Relaxed structures from a DFT study of C at the coincidence interface of Cu(111) with Al-terminated α-Al2O3(0001)

They can include metastable forms and reference structures, such as a clean host or a free molecule. Learned potentials proposed many of the starting structures, and made any amorphous part.

A periodic cell (Al32CCu94O48), relaxed in r2SCAN with the first 29 atoms held:
175
Lattice="8.8491 2.1896 0 -6.3208 6.5688 0 0 0 25.072" pbc="T T T"
O 0.329 1.472 20.946
O -5.209 5.547 20.946
O 1.09 8.306 20.946
O -2.054 2.278 20.986
O 4.766 2.576 20.965
O 2.378 3.343 20.965
O -0.176 3.919 20.971
O -2.837 4.761 20.971
O 4.236 5.027 20.965
O 1.584 5.838 20.986
O -0.777 6.645 20.971
O -3.319 7.209 20.986
Al 1.89 1.812 21.514
Al 6.335 2.918 21.514
Al -1.263 5.108 21.515
Al 3.155 6.215 21.514
Cu -2.489 2.88 23.58
Cu 0.013 2.957 23.582
Cu -3.765 5.079 23.582
Cu 1.279 5.161 23.58
Cu -2.58 7.284 23.58
Cu -0.038 7.289 23.582
Cu 2.517 2.939 23.73
Cu 5.046 2.898 23.73
Cu 3.817 5.109 23.73
Cu 1.235 0.764 23.788
Cu 7.571 2.875 23.788
Cu 2.574 7.307 23.788
Cu -1.263 5.108 23.91
Cu 1.177 6.553 0.649
Cu -1.313 2.198 0.662
Cu 1.187 2.196 0.696
Cu 3.721 2.166 0.667
Cu 6.258 2.152 0.691
Cu -2.613 4.328 0.687
Cu -0.016 4.353 0.713
Cu 2.469 4.382 0.667
Cu 5.007 4.352 0.677
Cu -3.835 6.527 0.661
Cu -1.341 6.594 0.7
Cu 3.755 6.556 0.707
Cu 2.476 8.745 0.744
Cu 2.407 1.421 2.732
Cu 3.672 3.617 2.737
Cu 6.213 3.616 2.737
Cu -2.639 5.796 2.746
Cu 2.407 5.816 2.736
Cu -0.115 1.438 2.769
Cu 4.934 1.438 2.757
Cu -1.377 3.62 2.755
Cu 1.16 3.618 2.775
Cu -5.162 5.803 2.774
Cu -0.12 5.807 2.751
Cu 4.936 5.795 2.767
Cu 1.144 7.997 2.753
Cu 1.097 0.689 4.834
Cu -2.696 2.87 4.828
Cu -0.169 2.882 4.846
Cu 2.357 2.872 4.829
Cu 4.882 2.878 4.81
Cu 7.416 2.885 4.826
Cu -3.953 5.059 4.835
Cu -1.43 5.057 4.843
Cu 1.091 5.071 4.834
Cu 3.608 5.057 4.82
Cu -2.703 7.248 4.807
Cu -0.17 7.255 4.812
Cu 2.352 7.262 4.822
Cu -1.488 2.139 6.932
Cu 1.043 2.136 6.921
Cu 3.558 2.127 6.878
Cu 6.095 2.137 6.867
Cu 8.62 2.15 6.901
Cu -2.74 4.306 6.921
Cu -0.222 4.314 6.948
Cu 2.276 4.316 6.921
Cu 4.821 4.305 6.881
Cu -4.014 6.507 6.904
Cu -1.484 6.509 6.876
Cu 1.029 6.521 6.904
Cu 3.557 6.505 6.864
Cu 4.776 1.401 8.902
Cu 3.467 3.562 8.948
Cu 4.764 5.728 8.906
Cu -5.346 5.759 8.921
Cu 0.986 8 8.948
Cu -0.251 1.403 9.001
Cu 2.279 1.373 8.991
Cu 6.045 3.58 8.967
Cu -2.776 5.771 8.958
Cu -0.29 5.763 8.986
Cu 2.215 5.773 8.967
Cu -1.552 3.579 9.098
Cu 0.937 3.559 9.105
C 0.201 2.297 10.742
Cu 4.77 2.841 10.945
Cu -4.13 4.948 10.857
Cu -0.349 7.302 10.921
Cu 3.414 5.03 10.971
Cu 2.218 7.28 11.022
Cu 7.398 2.98 11.101
Cu 5.921 5.036 11.108
Cu -2.797 7.302 11.073
Cu 1.043 0.566 11.181
Cu 2.076 2.898 11.226
Cu -1.671 5.101 11.151
Cu 0.883 5.09 11.155
Cu -0.642 3.037 12.302
Cu 3.787 3.677 12.879
Cu -3.739 5.986 12.863
Cu 0.77 6.854 12.884
Al 4.471 1.115 13.624
Al -3.122 3.287 13.637
Al 0.025 0.035 13.671
Al 1.302 4.368 13.694
O -1.515 3.656 14.177
O -1.058 1.19 14.305
O 0.828 2.85 14.321
O 5.225 3.98 14.343
O -4.178 4.478 14.317
O -2.341 6.181 14.343
O -0.297 7.991 14.313
O 3.413 2.277 14.355
O 2.854 4.72 14.363
O 0.259 5.567 14.38
O -4.739 6.906 14.368
O 2.089 7.268 14.359
Al 1.934 1.839 15.297
Al 6.36 2.922 15.268
Al -1.231 5.105 15.27
Al 3.21 6.216 15.294
Al -0.59 2.541 15.523
Al 3.831 3.655 15.641
Al -3.759 5.849 15.628
Al 0.662 6.937 15.643
O 2.908 0.808 16.549
O 0.545 1.49 16.527
O 7.327 1.902 16.541
O 4.981 2.579 16.541
O -0.261 4.076 16.505
O 6.747 4.299 16.498
O -2.608 4.759 16.513
O 4.173 5.189 16.547
O -0.848 6.468 16.545
O 3.588 7.569 16.544
O 2.325 3.191 16.552
O 1.818 5.866 16.55
Al 0.025 0.01 17.447
Al -3.127 3.28 17.448
Al 1.277 4.377 17.449
Al -1.872 7.665 17.462
Al 1.913 1.829 17.901
Al 6.34 2.919 17.89
Al -1.247 5.109 17.89
Al 3.179 6.202 17.906
O -0.963 1.043 18.75
O 3.464 2.131 18.767
O 0.863 3.019 18.754
O -1.762 3.614 18.757
O 5.297 4.112 18.757
O -4.115 4.323 18.754
O 2.661 4.706 18.768
O 0.301 5.412 18.757
O -2.291 6.298 18.762
O -4.92 6.899 18.756
O 2.13 7.395 18.756
O -0.497 7.99 18.758
Al -0.629 2.555 19.795
Al 3.8 3.649 19.806
Al -3.784 5.841 19.797
Al 0.64 6.93 19.796
Al 4.436 1.099 20.037
Al -3.164 3.288 20.033
Al 1.27 4.37 20.034
Al -6.317 6.569 20.02

A periodic cell (Al32CCu95O48), relaxed in r2SCAN with the first 29 atoms held:
176
Lattice="8.8491 2.1896 0 -6.3208 6.5688 0 0 0 25.072" pbc="T T T"
O 0.329 1.472 20.946
O -5.209 5.547 20.946
O 1.09 8.306 20.946
O -2.054 2.278 20.986
O 4.766 2.576 20.965
O 2.378 3.343 20.965
O -0.176 3.919 20.971
O -2.837 4.761 20.971
O 4.236 5.027 20.965
O 1.584 5.838 20.986
O -0.777 6.645 20.971
O -3.319 7.209 20.986
Al 1.89 1.812 21.514
Al 6.335 2.918 21.514
Al -1.263 5.108 21.515
Al 3.155 6.215 21.514
Cu -2.489 2.88 23.58
Cu 0.013 2.957 23.582
Cu -3.765 5.079 23.582
Cu 1.279 5.161 23.58
Cu -2.58 7.284 23.58
Cu -0.038 7.289 23.582
Cu 2.517 2.939 23.73
Cu 5.046 2.898 23.73
Cu 3.817 5.109 23.73
Cu 1.235 0.764 23.788
Cu 7.571 2.875 23.788
Cu 2.574 7.307 23.788
Cu -1.263 5.108 23.91
Cu -1.237 2.202 0.638
Cu 3.787 2.169 0.649
Cu 5.082 4.355 0.649
Cu -3.765 6.529 0.635
Cu 1.246 6.552 0.64
Cu 6.325 2.149 0.674
Cu 1.259 2.195 0.68
Cu -2.547 4.325 0.674
Cu 0.059 4.357 0.671
Cu 2.543 4.382 0.652
Cu -6.309 6.557 0.722
Cu -1.271 6.6 0.677
Cu 3.828 6.562 0.678
Cu 0.019 1.439 2.73
Cu 2.541 1.424 2.695
Cu 5.069 1.438 2.723
Cu -1.239 3.627 2.703
Cu 1.299 3.626 2.721
Cu 3.814 3.621 2.7
Cu 6.35 3.616 2.691
Cu -5.033 5.808 2.729
Cu -2.509 5.802 2.703
Cu 0.011 5.81 2.706
Cu 2.545 5.821 2.702
Cu 5.072 5.799 2.725
Cu 1.279 7.996 2.725
Cu -2.493 2.872 4.749
Cu 1.293 0.692 4.779
Cu 0.031 2.889 4.761
Cu 2.558 2.883 4.761
Cu 5.086 2.878 4.757
Cu 7.614 2.878 4.776
Cu -3.767 5.069 4.769
Cu -1.24 5.068 4.77
Cu 1.29 5.081 4.764
Cu 3.818 5.068 4.765
Cu -2.511 7.253 4.753
Cu 0.027 7.253 4.769
Cu 2.553 7.259 4.786
Cu -1.214 2.138 6.816
Cu 1.295 2.149 6.817
Cu 3.812 2.134 6.798
Cu 6.359 2.129 6.819
Cu -2.499 4.308 6.802
Cu 0.035 4.334 6.819
Cu 2.56 4.347 6.816
Cu 5.101 4.311 6.796
Cu -3.76 6.51 6.839
Cu -1.234 6.514 6.809
Cu 3.827 6.513 6.834
Cu 2.565 8.705 6.842
Cu 1.298 6.519 6.86
Cu 5.054 1.404 8.822
Cu 3.825 3.598 8.82
Cu -2.471 5.727 8.841
Cu 5.105 5.709 8.847
Cu 0.058 1.387 8.891
Cu 2.534 1.391 8.875
Cu -1.222 3.587 8.862
Cu 1.338 3.621 8.867
Cu 6.414 3.591 8.863
Cu -5.024 5.761 8.908
Cu 0.032 5.761 8.889
Cu 2.57 5.8 8.942
Cu 1.312 7.985 8.915
Cu 0.134 2.9 10.813
Cu 5.199 2.951 10.825
Cu -3.754 4.883 10.816
Cu -0.083 7.277 10.809
Cu 2.584 2.811 10.938
Cu -2.615 7.026 10.886
Cu 1.244 0.621 11.039
Cu -2.437 2.859 11.032
Cu -1.194 4.994 11.01
Cu 3.833 5.045 10.952
Cu 7.671 2.868 11.079
Cu 1.308 5.062 11.062
Cu 2.543 7.26 11.087
C 4.086 1.942 11.931
Cu -0.817 2.451 12.841
Cu -3.885 5.974 12.825
Cu 0.86 6.78 12.834
Cu 3.746 3.578 12.911
Al -0.003 0.005 13.642
Al 1.243 4.355 13.648
Al 4.431 1.141 13.735
Al -3.171 3.296 13.654
O 0.76 2.848 14.319
O -4.231 4.477 14.325
O 2.817 4.705 14.309
O -2.389 6.159 14.322
O -0.304 7.988 14.339
O -1.063 1.169 14.371
O -1.618 3.619 14.351
O 5.197 3.976 14.361
O 0.208 5.548 14.356
O -4.78 6.915 14.367
O 2.058 7.258 14.369
O 3.37 2.28 14.497
Al 1.871 1.836 15.329
Al 6.315 2.913 15.303
Al -1.272 5.119 15.289
Al 3.17 6.199 15.292
Al -0.643 2.562 15.632
Al -3.794 5.846 15.625
Al 0.633 6.939 15.629
Al 3.789 3.644 15.677
O -0.288 4.094 16.546
O -2.644 4.772 16.541
O 4.141 5.186 16.549
O 1.787 5.859 16.54
O -0.877 6.475 16.543
O 3.555 7.564 16.546
O 2.866 0.799 16.572
O 0.509 1.494 16.556
O 7.303 1.898 16.555
O 4.953 2.582 16.574
O 2.273 3.198 16.576
O 6.71 4.283 16.552
Al 0 -0.001 17.459
Al 4.42 1.093 17.472
Al -3.158 3.288 17.465
Al 1.253 4.388 17.472
Al 1.893 1.83 17.922
Al 6.32 2.918 17.913
Al -1.268 5.111 17.905
Al 3.16 6.205 17.907
O -0.977 1.04 18.763
O 3.449 2.131 18.776
O 0.847 3.021 18.77
O -1.778 3.614 18.768
O 5.278 4.114 18.771
O -4.134 4.323 18.76
O 2.647 4.71 18.772
O 0.286 5.416 18.767
O -2.305 6.301 18.771
O -4.936 6.895 18.764
O 2.116 7.393 18.759
O -0.512 7.986 18.767
Al -0.636 2.555 19.803
Al 3.793 3.65 19.812
Al -3.791 5.841 19.802
Al 0.634 6.931 19.802
Al 0 0 20.025
Al 4.433 1.1 20.042
Al 1.266 4.37 20.042
Al 5.681 5.477 20.039

A slab (Al32Cu94O48), relaxed in r2SCAN with the first 29 atoms held:
174
Lattice="8.8491 2.1896 0 -6.3208 6.5688 0 0 0 36.88" pbc="T T F"
O 0.33 1.472 13.375
O -2.054 2.278 13.415
O 4.767 2.576 13.393
O 2.378 3.343 13.393
O -0.175 3.919 13.4
O -2.837 4.761 13.4
O 4.237 5.027 13.393
O -5.208 5.547 13.375
O 1.584 5.838 13.415
O -0.777 6.645 13.4
O -3.318 7.209 13.415
O 1.09 8.306 13.375
Al 1.89 1.812 13.943
Al 6.336 2.918 13.943
Al -1.263 5.108 13.944
Al 3.155 6.215 13.943
Cu -2.489 2.88 16.008
Cu 0.013 2.957 16.011
Cu -3.764 5.079 16.011
Cu 1.28 5.161 16.008
Cu -2.579 7.284 16.008
Cu -0.038 7.289 16.011
Cu 1.235 0.764 16.216
Cu 2.517 2.939 16.158
Cu 5.047 2.898 16.158
Cu 7.571 2.875 16.216
Cu 3.818 5.109 16.158
Cu 2.575 7.306 16.216
Cu -1.263 5.108 16.338
Al -3.159 3.283 6.5
Al 1.265 4.379 6.5
Al -6.319 6.568 6.5
Al -1.895 7.663 6.5
O -1.109 1.205 6.765
O 3.316 2.299 6.766
O 0.777 2.815 6.766
O -1.56 3.643 6.767
O 5.201 3.909 6.766
O -4.268 4.488 6.766
O 2.864 4.737 6.766
O 0.155 5.583 6.767
O -2.383 6.099 6.767
O -4.721 6.927 6.765
O 2.041 7.194 6.765
O -0.297 8.021 6.766
Al 1.898 1.824 7.717
Al 6.322 2.919 7.717
Al -1.263 5.108 7.719
Al 3.162 6.203 7.717
Al -0.631 2.554 7.954
Al 3.794 3.649 7.954
Al -3.791 5.838 7.954
Al 0.633 6.933 7.954
O 2.886 0.793 8.973
O 0.511 1.485 8.971
O 7.309 1.888 8.971
O 4.935 2.58 8.974
O 2.298 3.195 8.974
O -0.276 4.077 8.975
O 6.721 4.29 8.973
O -2.649 4.77 8.975
O 4.149 5.171 8.974
O 1.775 5.863 8.973
O -0.863 6.478 8.975
O 3.561 7.573 8.971
Al -3.159 3.284 9.878
Al 1.265 4.378 9.878
Al -6.319 6.568 9.872
Al -1.894 7.663 9.878
Al 1.899 1.825 10.303
Al 6.32 2.919 10.303
Al -1.263 5.108 10.305
Al 3.162 6.201 10.303
O -0.982 1.035 11.193
O 3.445 2.126 11.203
O 0.86 3.013 11.196
O -1.776 3.619 11.204
O 5.287 4.108 11.203
O -4.139 4.317 11.196
O 2.65 4.712 11.203
O 0.284 5.409 11.204
O -2.297 6.297 11.204
O -4.931 6.902 11.193
O 2.124 7.388 11.193
O -0.51 7.995 11.196
Al -0.633 2.554 12.204
Al 3.794 3.649 12.213
Al -3.79 5.84 12.204
Al 0.635 6.931 12.204
Al -6.319 6.568 12.437
Al 4.432 1.099 12.451
Al 1.267 4.37 12.451
Al 5.683 5.476 12.451
Cu -1.249 2.212 18.142
Cu -3.774 6.539 18.141
Cu 1.235 6.562 18.141
Cu 1.248 2.202 18.186
Cu 3.778 2.179 18.159
Cu 6.316 2.162 18.186
Cu -2.558 4.338 18.185
Cu 0.048 4.367 18.186
Cu 2.533 4.391 18.16
Cu 5.07 4.363 18.16
Cu -1.28 6.608 18.187
Cu 3.816 6.57 18.187
Cu 2.529 8.754 18.233
Cu 2.524 1.438 20.212
Cu -0.004 1.456 20.244
Cu 5.047 1.459 20.245
Cu -1.262 3.642 20.225
Cu 1.276 3.639 20.244
Cu 3.791 3.638 20.225
Cu 6.33 3.639 20.213
Cu -5.05 5.825 20.243
Cu -2.528 5.822 20.225
Cu -0.007 5.828 20.226
Cu 2.52 5.835 20.213
Cu 5.05 5.815 20.244
Cu 1.257 8.011 20.243
Cu 1.261 0.717 22.298
Cu -2.531 2.904 22.294
Cu -0.005 2.911 22.296
Cu 2.527 2.899 22.294
Cu 5.055 2.913 22.294
Cu 7.578 2.907 22.298
Cu -3.793 5.093 22.296
Cu -1.27 5.095 22.303
Cu 1.258 5.099 22.295
Cu 3.78 5.096 22.293
Cu -2.537 7.282 22.294
Cu -0.01 7.283 22.296
Cu 2.522 7.283 22.298
Cu -1.269 2.175 24.362
Cu 1.252 2.176 24.358
Cu 3.792 2.176 24.357
Cu 6.312 2.17 24.359
Cu -2.537 4.361 24.368
Cu -0.007 4.365 24.367
Cu 2.517 4.355 24.357
Cu 5.041 4.37 24.357
Cu -3.803 6.549 24.362
Cu -1.276 6.554 24.368
Cu 1.252 6.557 24.363
Cu 3.787 6.555 24.358
Cu 2.519 8.743 24.357
Cu -0.013 1.435 26.428
Cu 2.522 1.445 26.399
Cu 5.054 1.438 26.434
Cu -1.266 3.622 26.427
Cu 1.249 3.617 26.434
Cu 3.781 3.626 26.433
Cu 6.3 3.626 26.398
Cu -5.069 5.817 26.427
Cu -2.548 5.81 26.426
Cu -0.012 5.826 26.425
Cu 2.522 5.808 26.398
Cu 5.04 5.823 26.434
Cu 1.255 8.005 26.428
Cu -2.534 2.928 28.447
Cu 1.221 5.072 28.446
Cu -2.514 7.253 28.447
Cu 1.239 0.702 28.462
Cu -0.024 2.881 28.525
Cu 2.504 2.929 28.498
Cu 5.022 2.865 28.496
Cu 7.583 2.883 28.465
Cu -3.808 5.102 28.523
Cu -1.276 5.084 28.464
Cu 3.819 5.078 28.494
Cu 0.007 7.269 28.523
Cu 2.522 7.285 28.466
Cu 2.553 1.398 30.293
Cu 6.316 3.676 30.293
Cu 2.471 5.786 30.293

A slab (Al32Cu94O48), relaxed in r2SCAN with the first 29 atoms held:
174
Lattice="8.8491 2.1896 0 -6.3208 6.5688 0 0 0 36.88" pbc="T T F"
O 0.33 1.472 13.375
O -2.054 2.278 13.415
O 4.767 2.576 13.393
O 2.378 3.343 13.393
O -0.175 3.919 13.4
O -2.837 4.761 13.4
O 4.237 5.027 13.393
O -5.208 5.547 13.375
O 1.584 5.838 13.415
O -0.777 6.645 13.4
O -3.318 7.209 13.415
O 1.09 8.306 13.375
Al 1.89 1.812 13.943
Al 6.336 2.918 13.943
Al -1.263 5.108 13.944
Al 3.155 6.215 13.943
Cu -2.489 2.88 16.008
Cu 0.013 2.957 16.011
Cu -3.764 5.079 16.011
Cu 1.28 5.161 16.008
Cu -2.579 7.284 16.008
Cu -0.038 7.289 16.011
Cu 1.235 0.764 16.216
Cu 2.517 2.939 16.158
Cu 5.047 2.898 16.158
Cu 7.571 2.875 16.216
Cu 3.818 5.109 16.158
Cu 2.575 7.306 16.216
Cu -1.263 5.108 16.338
Al -3.159 3.283 6.499
Al 1.266 4.379 6.499
Al -6.319 6.568 6.499
Al -1.895 7.663 6.499
O -1.109 1.205 6.764
O 3.316 2.299 6.765
O 0.777 2.815 6.765
O -1.56 3.643 6.766
O 5.201 3.909 6.765
O -4.269 4.489 6.765
O 2.864 4.737 6.765
O 0.155 5.583 6.766
O -2.383 6.099 6.766
O -4.72 6.927 6.764
O 2.041 7.194 6.764
O -0.297 8.021 6.765
Al 1.898 1.824 7.716
Al 6.322 2.919 7.716
Al -1.263 5.108 7.718
Al 3.162 6.203 7.716
Al -0.631 2.554 7.952
Al 3.794 3.648 7.952
Al -3.791 5.838 7.952
Al 0.633 6.933 7.953
O 2.886 0.793 8.973
O 0.511 1.485 8.97
O 7.309 1.888 8.97
O 4.935 2.58 8.973
O 2.298 3.195 8.973
O -0.276 4.077 8.974
O 6.721 4.29 8.973
O -2.649 4.77 8.974
O 4.149 5.171 8.973
O 1.775 5.863 8.973
O -0.863 6.478 8.974
O 3.562 7.573 8.97
Al -3.159 3.284 9.878
Al 1.265 4.378 9.878
Al -6.319 6.568 9.872
Al -1.894 7.663 9.878
Al 1.899 1.825 10.301
Al 6.321 2.919 10.302
Al -1.263 5.108 10.304
Al 3.162 6.201 10.301
O -0.982 1.035 11.193
O 3.445 2.126 11.203
O 0.86 3.013 11.195
O -1.776 3.619 11.203
O 5.287 4.108 11.203
O -4.139 4.317 11.195
O 2.65 4.712 11.203
O 0.284 5.409 11.203
O -2.297 6.297 11.204
O -4.931 6.902 11.193
O 2.125 7.388 11.193
O -0.51 7.995 11.195
Al -0.633 2.554 12.203
Al 3.794 3.649 12.213
Al -3.79 5.84 12.203
Al 0.635 6.931 12.203
Al -6.319 6.568 12.437
Al 4.433 1.099 12.451
Al 1.267 4.37 12.451
Al 5.682 5.476 12.451
Cu -1.249 2.212 18.144
Cu -3.773 6.539 18.142
Cu 1.236 6.562 18.143
Cu 1.25 2.202 18.186
Cu 3.778 2.179 18.159
Cu 6.316 2.163 18.184
Cu -2.556 4.338 18.186
Cu 0.05 4.367 18.184
Cu 2.534 4.392 18.159
Cu 5.072 4.364 18.159
Cu -1.279 6.609 18.187
Cu 3.817 6.572 18.185
Cu 2.53 8.754 18.233
Cu 2.525 1.439 20.216
Cu 0 1.458 20.246
Cu 5.049 1.46 20.242
Cu -1.257 3.644 20.225
Cu 1.278 3.638 20.243
Cu 3.792 3.639 20.22
Cu 6.33 3.639 20.215
Cu -5.047 5.826 20.245
Cu -2.525 5.822 20.227
Cu -0.007 5.828 20.227
Cu 2.523 5.837 20.212
Cu 5.051 5.818 20.242
Cu 1.258 8.013 20.242
Cu 1.264 0.717 22.306
Cu -2.526 2.908 22.286
Cu 0.001 2.911 22.301
Cu 2.532 2.9 22.294
Cu 5.053 2.912 22.292
Cu 7.581 2.908 22.298
Cu -3.788 5.096 22.299
Cu -1.266 5.095 22.308
Cu 1.261 5.099 22.29
Cu 3.782 5.097 22.287
Cu -2.533 7.282 22.296
Cu -0.009 7.283 22.292
Cu 2.525 7.285 22.297
Cu 6.311 2.172 24.349
Cu 5.049 4.372 24.341
Cu -1.266 2.179 24.359
Cu 1.263 2.176 24.368
Cu 3.79 2.172 24.365
Cu -2.533 4.362 24.371
Cu -0.001 4.364 24.37
Cu 2.521 4.359 24.351
Cu -3.798 6.553 24.375
Cu -1.272 6.553 24.372
Cu 1.252 6.556 24.354
Cu 3.791 6.556 24.352
Cu 2.52 8.743 24.361
Cu -0.003 1.439 26.417
Cu 2.529 1.447 26.437
Cu 5.059 1.433 26.428
Cu -1.268 3.625 26.432
Cu 1.261 3.623 26.438
Cu 3.788 3.63 26.409
Cu 6.311 3.63 26.392
Cu -5.072 5.814 26.425
Cu -2.54 5.819 26.432
Cu -0.007 5.82 26.429
Cu 2.516 5.816 26.387
Cu 5.051 5.815 26.422
Cu 1.25 8.005 26.418
Cu 5.06 2.853 28.442
Cu 7.616 2.881 28.446
Cu 3.789 5.123 28.422
Cu 1.265 0.712 28.467
Cu -2.53 2.909 28.487
Cu -0.024 2.882 28.497
Cu 2.508 2.896 28.52
Cu -3.799 5.103 28.477
Cu -1.284 5.09 28.47
Cu 1.213 5.071 28.461
Cu -2.534 7.274 28.486
Cu 0.011 7.268 28.525
Cu 2.521 7.294 28.477
Cu 6.33 3.551 30.324
Cu 2.502 5.726 30.324
Cu 3.921 3.761 30.353

A slab (Al32Cu94O48), relaxed in r2SCAN with the first 29 atoms held:
174
Lattice="8.8491 2.1896 0 -6.3208 6.5688 0 0 0 36.88" pbc="T T F"
O 0.33 1.472 13.375
O -2.054 2.278 13.415
O 4.767 2.576 13.393
O 2.378 3.343 13.393
O -0.175 3.919 13.4
O -2.837 4.761 13.4
O 4.237 5.027 13.393
O -5.208 5.547 13.375
O 1.584 5.838 13.415
O -0.777 6.645 13.4
O -3.318 7.209 13.415
O 1.09 8.306 13.375
Al 1.89 1.812 13.943
Al 6.336 2.918 13.943
Al -1.263 5.108 13.944
Al 3.155 6.215 13.943
Cu -2.489 2.88 16.008
Cu 0.013 2.957 16.011
Cu -3.764 5.079 16.011
Cu 1.28 5.161 16.008
Cu -2.579 7.284 16.008
Cu -0.038 7.289 16.011
Cu 1.235 0.764 16.216
Cu 2.517 2.939 16.158
Cu 5.047 2.898 16.158
Cu 7.571 2.875 16.216
Cu 3.818 5.109 16.158
Cu 2.575 7.306 16.216
Cu -1.263 5.108 16.338
Al -3.159 3.283 6.5
Al 1.266 4.379 6.5
Al -6.319 6.568 6.5
Al -1.895 7.663 6.5
O -1.109 1.205 6.765
O 3.316 2.299 6.766
O 0.777 2.815 6.766
O -1.56 3.643 6.767
O 5.201 3.909 6.766
O -4.268 4.488 6.766
O 2.864 4.737 6.766
O 0.155 5.583 6.767
O -2.383 6.099 6.767
O -4.721 6.927 6.765
O 2.041 7.194 6.765
O -0.297 8.021 6.766
Al 1.898 1.824 7.717
Al 6.322 2.919 7.717
Al -1.263 5.108 7.719
Al 3.162 6.203 7.717
Al -0.631 2.554 7.954
Al 3.794 3.648 7.954
Al -3.791 5.838 7.954
Al 0.633 6.933 7.954
O 2.886 0.793 8.974
O 0.511 1.485 8.971
O 7.309 1.888 8.971
O 4.935 2.58 8.974
O 2.298 3.195 8.974
O -0.277 4.077 8.975
O 6.721 4.29 8.974
O -2.649 4.77 8.975
O 4.149 5.171 8.974
O 1.775 5.863 8.974
O -0.863 6.478 8.975
O 3.561 7.573 8.971
Al -3.159 3.284 9.878
Al 1.265 4.378 9.878
Al -6.319 6.568 9.872
Al -1.894 7.663 9.878
Al 1.899 1.825 10.302
Al 6.32 2.919 10.302
Al -1.263 5.108 10.305
Al 3.162 6.201 10.302
O -0.982 1.035 11.193
O 3.445 2.126 11.203
O 0.86 3.013 11.195
O -1.776 3.619 11.204
O 5.287 4.108 11.203
O -4.139 4.317 11.195
O 2.65 4.712 11.203
O 0.284 5.409 11.204
O -2.297 6.297 11.204
O -4.931 6.902 11.193
O 2.124 7.388 11.193
O -0.51 7.995 11.196
Al -0.633 2.554 12.204
Al 3.794 3.649 12.213
Al -3.79 5.84 12.204
Al 0.634 6.931 12.204
Al -6.319 6.568 12.437
Al 4.432 1.099 12.451
Al 1.267 4.37 12.451
Al 5.682 5.476 12.451
Cu -1.251 2.213 18.143
Cu -3.775 6.539 18.142
Cu 1.235 6.563 18.144
Cu 1.247 2.203 18.185
Cu 3.777 2.179 18.158
Cu 6.315 2.163 18.185
Cu -2.558 4.338 18.184
Cu 0.046 4.369 18.186
Cu 2.531 4.392 18.159
Cu 5.07 4.363 18.16
Cu -1.281 6.609 18.186
Cu 3.815 6.571 18.185
Cu 2.528 8.755 18.233
Cu 2.521 1.44 20.211
Cu -0.006 1.458 20.245
Cu 5.046 1.461 20.244
Cu -1.264 3.645 20.226
Cu 1.273 3.639 20.242
Cu 3.789 3.639 20.22
Cu 6.328 3.64 20.217
Cu -5.052 5.826 20.243
Cu -2.528 5.823 20.225
Cu -0.01 5.831 20.226
Cu 2.521 5.836 20.215
Cu 5.048 5.816 20.241
Cu 1.255 8.014 20.244
Cu 1.257 0.718 22.297
Cu -2.533 2.906 22.296
Cu -0.01 2.914 22.297
Cu 2.524 2.901 22.288
Cu 5.051 2.915 22.295
Cu 7.575 2.909 22.306
Cu -3.794 5.093 22.293
Cu -1.272 5.098 22.308
Cu 1.253 5.102 22.287
Cu 3.781 5.094 22.291
Cu -2.539 7.284 22.289
Cu -0.013 7.287 22.3
Cu 2.52 7.285 22.297
Cu 2.511 4.361 24.341
Cu 3.784 6.553 24.349
Cu -1.276 2.177 24.373
Cu 1.247 2.179 24.352
Cu 3.785 2.176 24.351
Cu 6.304 2.178 24.367
Cu -2.54 4.364 24.371
Cu -0.011 4.367 24.37
Cu 5.044 4.369 24.365
Cu -3.805 6.548 24.354
Cu -1.28 6.558 24.369
Cu 1.246 6.556 24.36
Cu 2.518 8.743 24.362
Cu -0.008 1.433 26.425
Cu 2.515 1.434 26.386
Cu 5.042 1.443 26.436
Cu -1.28 3.623 26.432
Cu 1.249 3.63 26.421
Cu 3.773 3.629 26.409
Cu 6.295 3.628 26.436
Cu -5.067 5.812 26.419
Cu -2.548 5.816 26.427
Cu -0.016 5.821 26.43
Cu 2.512 5.814 26.393
Cu 5.04 5.828 26.429
Cu 1.247 8.009 26.418
Cu 2.478 2.882 28.422
Cu 3.808 5.114 28.444
Cu 1.231 0.696 28.479
Cu -2.545 2.894 28.486
Cu -0.032 2.886 28.478
Cu 5.048 2.882 28.516
Cu 7.561 2.898 28.467
Cu -3.81 5.103 28.523
Cu -1.281 5.071 28.469
Cu 1.23 5.083 28.482
Cu -2.511 7.243 28.459
Cu 0.004 7.266 28.495
Cu 2.507 7.312 28.451
Cu 2.599 1.467 30.323
Cu 2.556 5.851 30.326
Cu 3.603 3.672 30.353
